Relaxed surfaces of CoMnAs2 (P-6m2)

Miller indices refer to the conventional cell with roughly a = 3.7 Å, c = 10.6 Å. A slab's termination, or an adsorbate's site, needn't be the most stable one. Unless it was free, the lattice is the bulk crystal's, which may come from another functional.

A (10-13) slab (16 As, 8 Co and 8 Mn atoms, net moment 27.1 μB), relaxed in RPBE with the first 13 atoms held:
32
Lattice="3.6395 0 0 1.8197 14.2502 0 0 0 23.2651" pbc="T T F"
As 3.639 4.757 9.845
Mn 1.82 12.99 10.125
As 1.82 7.279 10.677
Co 3.639 8.923 10.731
As 1.82 10.498 10.723
Co 1.82 4.937 11.409
As 3.639 13.358 11.856
Mn 3.639 0.87 12.015
As 1.82 2.666 12.203
Mn 3.639 10.899 12.483
As 3.639 5.187 13.035
Co 1.82 6.832 13.089
As 3.639 8.406 13.081
As 1.82 3.118 7.004
Mn 3.639 4.809 7.41
As 1.82 6.676 7.403
Mn 1.82 0.759 7.888
As 3.639 12.541 8.247
As 3.639 9.409 8.355
Co 1.82 10.936 8.483
Co 3.639 7.061 8.918
As 3.639 1.232 9.524
Mn 1.82 3.002 9.599
Co 3.639 2.902 13.709
Co 1.82 1.139 14.033
As 1.82 11.145 14.357
Mn 3.639 12.877 14.41
Mn 1.82 8.701 14.806
As 3.639 0.261 15.16
Co 3.639 4.839 15.291
As 1.82 3.189 15.372
As 1.82 6.351 15.594

A (10-13) slab (16 As, 8 Co and 8 Mn atoms, net moment 27 μB), relaxed in RPBE with the first 16 atoms held:
32
Lattice="3.6395 0 0 1.8197 14.2502 0 0 0 23.2651" pbc="T T F"
As 1.82 3.118 5.754
Mn 3.639 4.809 6.16
As 1.82 6.676 6.153
Mn 1.82 0.759 6.638
As 3.639 12.541 6.997
As 3.639 9.409 7.105
Co 1.82 10.936 7.233
Co 3.639 7.061 7.668
As 3.639 1.232 8.274
Mn 1.82 3.002 8.349
As 3.639 4.757 8.595
Mn 1.82 12.99 8.875
As 1.82 7.279 9.427
Co 3.639 8.923 9.481
As 1.82 10.498 9.473
Co 1.82 4.937 10.159
As 3.639 13.23 10.623
As 1.82 2.616 10.979
Mn 3.639 0.709 11.222
Mn 3.639 10.773 11.389
As 3.639 5.176 11.689
As 3.639 8.276 11.768
Co 1.82 6.724 12
Co 3.639 3.011 12.511
Co 1.82 1.394 13.091
Mn 3.639 12.988 13.105
As 1.82 11.241 13.235
Mn 1.82 8.822 13.406
As 3.639 0.325 13.954
Co 3.639 5.065 13.98
As 1.82 3.467 14.171
As 1.82 6.55 14.434

A (10-13) slab (16 As, 8 Co and 8 Mn atoms, net moment 27.6 μB), relaxed in RPBE with the first 16 atoms held:
32
Lattice="3.6395 0 0 1.8197 14.2502 0 0 0 23.2651" pbc="T T F"
As 1.82 6.351 6.421
As 1.82 3.189 6.643
Co 3.639 4.839 6.724
As 3.639 0.261 6.855
Mn 1.82 8.701 7.209
Mn 3.639 12.877 7.605
As 1.82 11.145 7.658
Co 1.82 1.139 7.982
Co 3.639 2.902 8.306
Co 1.82 6.832 8.926
As 3.639 8.406 8.934
As 3.639 5.187 8.98
Mn 3.639 10.899 9.532
As 1.82 2.666 9.812
Mn 3.639 0.87 10
As 3.639 13.358 10.159
Co 1.82 4.958 10.607
Co 3.639 8.933 11.273
As 1.82 10.48 11.331
As 1.82 7.295 11.431
Mn 1.82 13.044 12.012
As 3.639 4.905 12.133
Mn 1.82 3.09 12.437
As 3.639 1.315 12.477
Co 3.639 7.125 13.145
Co 1.82 10.985 13.569
As 3.639 9.461 13.662
As 3.639 12.584 13.86
Mn 1.82 0.814 14.103
Mn 3.639 4.84 14.589
As 1.82 6.705 14.662
As 1.82 3.157 15.023

A (10-13) slab with H added as an adsorbate (32 As, 16 Co, 1 H and 16 Mn atoms, net moment 54.6 μB), relaxed in RPBE with the first 32 atoms held:
65
Lattice="7.279 0 0 1.8197 14.2502 0 0 0 23.2651" pbc="T T F"
As 1.82 6.351 6.421
As 5.459 6.351 6.421
As 1.82 3.189 6.643
As 5.459 3.189 6.643
Co 3.639 4.839 6.724
Co 7.279 4.839 6.724
As 3.639 0.261 6.855
As 7.279 0.261 6.855
Mn 1.82 8.701 7.209
Mn 5.459 8.701 7.209
Mn 3.639 12.877 7.605
Mn 7.279 12.877 7.605
As 1.82 11.145 7.658
As 5.459 11.145 7.658
Co 1.82 1.139 7.982
Co 5.459 1.139 7.982
Co 3.639 2.902 8.306
Co 7.279 2.902 8.306
Co 1.82 6.832 8.926
Co 5.459 6.832 8.926
As 3.639 8.406 8.934
As 7.279 8.406 8.934
As 3.639 5.187 8.98
As 7.279 5.187 8.98
Mn 3.639 10.899 9.532
Mn 7.279 10.899 9.532
As 1.82 2.666 9.812
As 5.459 2.666 9.812
Mn 3.639 0.87 10
Mn 7.279 0.87 10
As 3.639 13.358 10.159
As 7.279 13.358 10.159
Co 5.458 4.939 10.588
Co 1.819 4.955 10.616
Co 3.647 8.929 11.274
Co 7.273 8.929 11.275
As 1.82 10.474 11.332
As 5.46 10.484 11.331
As 1.82 7.316 11.379
As 5.459 7.279 11.449
Mn 1.822 13.05 12.017
Mn 5.459 13.052 12.018
As 3.655 4.903 12.133
As 7.262 4.904 12.132
As 3.637 1.329 12.47
As 7.28 1.327 12.471
Mn 1.818 3.116 12.476
Mn 5.459 3.102 12.46
Co 3.655 7.133 13.148
Co 7.261 7.132 13.149
Co 1.82 10.98 13.57
Co 5.461 10.985 13.57
As 3.642 9.455 13.663
As 7.278 9.453 13.664
As 3.639 12.584 13.86
As 7.281 12.583 13.861
Mn 1.82 0.81 14.089
Mn 5.458 0.804 14.076
Mn 3.691 4.802 14.585
Mn 7.226 4.801 14.584
As 1.819 6.659 14.601
As 5.458 6.703 14.684
As 1.818 3.149 15.035
As 5.458 3.103 15.06
H 1.82 7.463 15.91

A (10-13) slab with H added as an adsorbate (32 As, 16 Co, 1 H and 16 Mn atoms, net moment 54.2 μB), relaxed in RPBE with the first 32 atoms held:
65
Lattice="7.279 0 0 1.8197 14.2502 0 0 0 23.2651" pbc="T T F"
As 1.82 3.118 5.754
As 5.459 3.118 5.754
Mn 3.639 4.809 6.16
Mn 7.279 4.809 6.16
As 1.82 6.676 6.153
As 5.459 6.676 6.153
Mn 1.82 0.759 6.638
Mn 5.459 0.759 6.638
As 3.639 12.541 6.997
As 7.279 12.541 6.997
As 3.639 9.409 7.105
As 7.279 9.409 7.105
Co 1.82 10.936 7.233
Co 5.459 10.936 7.233
Co 3.639 7.061 7.668
Co 7.279 7.061 7.668
As 3.639 1.232 8.274
As 7.279 1.232 8.274
Mn 1.82 3.002 8.349
Mn 5.459 3.002 8.349
As 3.639 4.757 8.595
As 7.279 4.757 8.595
Mn 1.82 12.99 8.875
Mn 5.459 12.99 8.875
As 1.82 7.279 9.427
As 5.459 7.279 9.427
Co 3.639 8.923 9.481
Co 7.279 8.923 9.481
As 1.82 10.498 9.473
As 5.459 10.498 9.473
Co 1.82 4.937 10.159
Co 5.459 4.937 10.159
As 3.639 13.222 10.617
As 7.279 13.239 10.617
As 1.822 2.617 10.957
As 5.456 2.615 10.956
Mn 3.634 0.703 11.17
Mn 7.284 0.706 11.171
Mn 7.281 10.783 11.34
Mn 3.638 10.761 11.353
As 3.641 5.178 11.728
As 7.279 5.166 11.692
As 3.64 8.208 11.682
As 7.28 8.35 11.918
Co 1.789 6.751 11.974
Co 5.492 6.752 11.974
Co 3.641 2.971 12.484
Co 7.276 2.98 12.482
Co 1.812 1.347 13.039
Co 5.464 1.335 13.031
Mn 3.643 12.936 13.091
Mn 7.272 12.929 13.102
As 1.822 11.184 13.175
As 5.456 11.18 13.175
Mn 2.093 8.759 13.56
Mn 5.19 8.756 13.558
As 3.634 0.282 13.908
As 7.281 0.265 13.919
Co 3.638 4.95 14.019
Co 7.278 4.993 13.985
As 1.813 3.387 14.167
As 5.464 3.381 14.16
As 1.828 6.438 14.421
As 5.45 6.436 14.424
H 3.642 8.931 14.431

A (10-13) slab with S added as an adsorbate (32 As, 16 Co, 16 Mn and 1 S atoms, net moment 55.3 μB), relaxed in RPBE with the first 32 atoms held:
65
Lattice="7.279 0 0 1.8197 14.2502 0 0 0 23.2651" pbc="T T F"
As 1.82 6.351 6.421
As 5.459 6.351 6.421
As 1.82 3.189 6.643
As 5.459 3.189 6.643
Co 3.639 4.839 6.724
Co 7.279 4.839 6.724
As 3.639 0.261 6.855
As 7.279 0.261 6.855
Mn 1.82 8.701 7.209
Mn 5.459 8.701 7.209
Mn 3.639 12.877 7.605
Mn 7.279 12.877 7.605
As 1.82 11.145 7.658
As 5.459 11.145 7.658
Co 1.82 1.139 7.982
Co 5.459 1.139 7.982
Co 3.639 2.902 8.306
Co 7.279 2.902 8.306
Co 1.82 6.832 8.926
Co 5.459 6.832 8.926
As 3.639 8.406 8.934
As 7.279 8.406 8.934
As 3.639 5.187 8.98
As 7.279 5.187 8.98
Mn 3.639 10.899 9.532
Mn 7.279 10.899 9.532
As 1.82 2.666 9.812
As 5.459 2.666 9.812
Mn 3.639 0.87 10
Mn 7.279 0.87 10
As 3.639 13.358 10.159
As 7.279 13.358 10.159
Co 1.813 4.956 10.608
Co 5.464 4.953 10.606
Co 3.632 8.924 11.266
Co 7.286 8.932 11.267
As 1.822 10.481 11.325
As 5.458 10.453 11.335
As 1.813 7.286 11.432
As 5.465 7.289 11.422
Mn 1.822 13.035 11.975
Mn 5.46 12.997 11.952
As 3.64 4.917 12.117
As 7.278 4.869 12.143
As 7.278 1.327 12.438
Mn 5.397 3.049 12.45
Mn 1.879 3.051 12.455
As 3.637 1.19 12.69
Co 3.645 7.136 13.137
Co 7.27 7.136 13.126
Co 1.82 11.005 13.564
Co 5.459 11.005 13.569
As 3.641 9.468 13.653
As 7.278 9.466 13.656
As 3.634 12.591 13.777
As 7.285 12.592 13.775
Mn 1.611 0.814 14.31
Mn 5.662 0.816 14.311
Mn 3.631 4.912 14.574
Mn 7.286 4.914 14.584
As 1.812 6.765 14.656
As 5.465 6.751 14.667
As 1.807 3.265 15.007
As 5.469 3.275 14.998
S 7.275 0.509 15.856

A (10-13) slab with S added as an adsorbate (32 As, 16 Co, 16 Mn and 1 S atoms, net moment 52.9 μB), relaxed in RPBE with the first 32 atoms held:
65
Lattice="7.279 0 0 1.8197 14.2502 0 0 0 23.2651" pbc="T T F"
As 1.82 3.118 5.754
As 5.459 3.118 5.754
Mn 3.639 4.809 6.16
Mn 7.279 4.809 6.16
As 1.82 6.676 6.153
As 5.459 6.676 6.153
Mn 1.82 0.759 6.638
Mn 5.459 0.759 6.638
As 3.639 12.541 6.997
As 7.279 12.541 6.997
As 3.639 9.409 7.105
As 7.279 9.409 7.105
Co 1.82 10.936 7.233
Co 5.459 10.936 7.233
Co 3.639 7.061 7.668
Co 7.279 7.061 7.668
As 3.639 1.232 8.274
As 7.279 1.232 8.274
Mn 1.82 3.002 8.349
Mn 5.459 3.002 8.349
As 3.639 4.757 8.595
As 7.279 4.757 8.595
Mn 1.82 12.99 8.875
Mn 5.459 12.99 8.875
As 1.82 7.279 9.427
As 5.459 7.279 9.427
Co 3.639 8.923 9.481
Co 7.279 8.923 9.481
As 1.82 10.498 9.473
As 5.459 10.498 9.473
Co 1.82 4.937 10.159
Co 5.459 4.937 10.159
As 3.638 13.246 10.607
As 7.28 13.269 10.615
As 1.82 2.63 10.933
As 5.459 2.627 10.932
Mn 3.629 0.719 11.11
Mn 7.288 0.726 11.103
Mn 3.64 10.792 11.278
Mn 7.278 10.817 11.257
As 7.279 5.205 11.739
As 3.64 5.242 11.766
As 3.64 8.277 11.751
Co 1.781 6.81 11.875
Co 5.499 6.811 11.874
As 7.28 8.417 12.011
Co 3.642 2.982 12.435
Co 7.277 2.971 12.449
Co 1.825 1.304 12.973
Co 5.453 1.289 12.961
As 1.817 11.133 13.067
As 5.461 11.135 13.067
Mn 3.634 12.897 13.099
Mn 7.281 12.883 13.104
Mn 2.077 8.713 13.685
Mn 5.204 8.711 13.687
As 3.636 0.239 13.875
As 7.282 0.25 13.869
Co 3.636 4.885 14.046
Co 7.277 4.903 14.029
As 1.818 3.304 14.145
As 5.457 3.296 14.135
As 5.451 6.348 14.324
As 1.824 6.351 14.325
S 3.639 9.18 15.224

A (10-13) slab (32 As, 16 Co and 16 Mn atoms, net moment 53.6 μB), relaxed in RPBE with the first 32 atoms held:
64
Lattice="7.279 0 0 1.8197 14.2502 0 0 0 23.2651" pbc="T T F"
As 1.82 3.118 5.754
As 5.459 3.118 5.754
Mn 3.639 4.809 6.16
Mn 7.279 4.809 6.16
As 1.82 6.676 6.153
As 5.459 6.676 6.153
Mn 1.82 0.759 6.638
Mn 5.459 0.759 6.638
As 3.639 12.541 6.997
As 7.279 12.541 6.997
As 3.639 9.409 7.105
As 7.279 9.409 7.105
Co 1.82 10.936 7.233
Co 5.459 10.936 7.233
Co 3.639 7.061 7.668
Co 7.279 7.061 7.668
As 3.639 1.232 8.274
As 7.279 1.232 8.274
Mn 1.82 3.002 8.349
Mn 5.459 3.002 8.349
As 3.639 4.757 8.595
As 7.279 4.757 8.595
Mn 1.82 12.99 8.875
Mn 5.459 12.99 8.875
As 1.82 7.279 9.427
As 5.459 7.279 9.427
Co 3.639 8.923 9.481
Co 7.279 8.923 9.481
As 1.82 10.498 9.473
As 5.459 10.498 9.473
Co 1.82 4.937 10.159
Co 5.459 4.937 10.159
As 3.638 13.226 10.627
As 7.279 13.228 10.627
As 1.823 2.618 10.98
As 5.455 2.618 10.98
Mn 3.64 0.707 11.218
Mn 7.279 0.713 11.219
Mn 3.628 10.765 11.403
Mn 7.289 10.769 11.401
As 3.64 5.167 11.693
As 7.279 5.169 11.681
As 3.639 8.265 11.765
As 7.281 8.273 11.768
Co 1.817 6.711 12.018
Co 5.464 6.712 12.014
Co 3.639 3.004 12.516
Co 7.278 3.012 12.515
Co 1.808 1.395 13.089
Co 5.469 1.394 13.09
Mn 3.654 12.985 13.111
Mn 7.262 12.985 13.11
As 5.459 11.232 13.242
As 1.819 11.249 13.255
Mn 1.824 8.828 13.395
Mn 5.457 8.818 13.396
As 3.638 0.338 13.942
As 7.278 0.315 13.962
Co 3.635 5.064 13.986
Co 7.279 5.078 13.973
As 1.815 3.468 14.169
As 5.461 3.47 14.17
As 1.823 6.561 14.443
As 5.454 6.555 14.442
